Relaxed point defects in BaLu2O4 (Pnma)

Each is one defect in a periodic cell, named by the atoms that it adds and removes. Nearby atoms may have rearranged, and its site needn't be the most stable one. Unless it was free, the lattice is the bulk crystal's, which may come from another functional.

O in place of one Lu atom (Ba12Lu23O49, charge +1, atomic moments summing to 1.7 μB), loosely relaxed in r2SCAN:
84
Lattice="0 -10.1357 0 -10.2992 0 0 0 0 -11.9302" pbc="T T T"
O -1.623 -9.301 -11.86
O -9.104 -4.254 -11.729
O -9.14 -1.026 -11.568
O -5.803 -7.597 -11.026
O -5.851 -4.237 -11.04
O -5.807 -0.855 -11.026
Lu -4.288 -9.301 -10.655
Lu -0.936 -7.658 -10.606
Lu -4.396 -5.893 -10.566
Lu -0.779 -4.244 -10.633
Lu -4.378 -2.542 -10.57
Lu -0.84 -0.843 -10.615
Ba -7.714 -9.377 -10.188
Ba -7.725 -5.962 -10.135
O -2.962 -4.242 -10.079
Ba -7.728 -2.603 -10.087
O -3.005 -0.908 -9.956
O -2.99 -7.546 -9.946
O -0.125 -9.282 -9.375
O -0.133 -5.953 -9.377
O -0.204 -2.57 -9.323
O -5.333 -9.298 -8.57
O -5.381 -5.9 -8.551
O -5.352 -2.556 -8.543
O -8.129 -7.606 -7.841
O -8.142 -4.237 -7.828
O -8.131 -0.854 -7.829
Ba -2.649 -9.308 -7.734
Ba -2.63 -5.899 -7.722
Ba -2.623 -2.549 -7.729
Lu -9.53 -9.296 -7.318
Lu -5.963 -7.617 -7.25
Lu -9.541 -5.919 -7.313
Lu -9.549 -2.536 -7.299
Lu -5.977 -4.228 -7.226
Lu -5.96 -0.842 -7.244
O -0.719 -7.603 -6.928
O -0.706 -4.238 -6.855
O -0.714 -0.847 -6.903
O -3.992 -7.602 -6.149
O -4.026 -4.223 -6.143
O -3.996 -0.842 -6.142
O -6.355 -9.291 -5.743
O -6.354 -5.928 -5.736
O -6.361 -2.52 -5.737
O -9.633 -9.283 -5.101
O -9.597 -5.924 -5.11
O -9.598 -2.531 -5.11
Lu -0.828 -7.608 -4.774
Lu -4.38 -9.29 -4.668
Lu -4.374 -5.91 -4.667
Lu -0.754 -4.22 -4.666
Lu -4.378 -2.526 -4.666
Lu -0.805 -0.853 -4.723
Ba -7.741 -7.599 -4.154
O -2.179 -5.901 -4.18
Ba -7.695 -4.214 -4.181
O -2.188 -2.551 -4.175
O -2.172 -9.29 -4.14
Ba -7.768 -0.841 -4.14
O -4.991 -7.608 -3.352
O -4.962 -4.216 -3.338
O -5.022 -0.822 -3.348
O -10.167 -7.302 -2.802
O -10.161 -1.094 -2.74
O -10.089 -4.209 -2.607
Ba -2.44 -7.638 -1.812
O -7.28 -5.883 -1.83
Ba -2.523 -4.222 -1.802
O -7.296 -2.498 -1.808
Ba -2.446 -0.822 -1.792
O -7.449 -9.082 -1.522
Lu -5.776 -7.486 -1.282
Lu -9.466 -5.814 -1.34
Lu -5.897 -4.196 -1.303
Lu -5.82 -0.907 -1.273
Lu -9.481 -2.479 -1.24
O -8.794 -8.94 -0.951
O -4.49 -9.281 -0.926
O -4.367 -5.883 -0.863
O -4.407 -2.51 -0.876
O -1.066 -5.997 -0.205
O -1.173 -2.547 -0.196
O -8.895 -7.774 -0.102
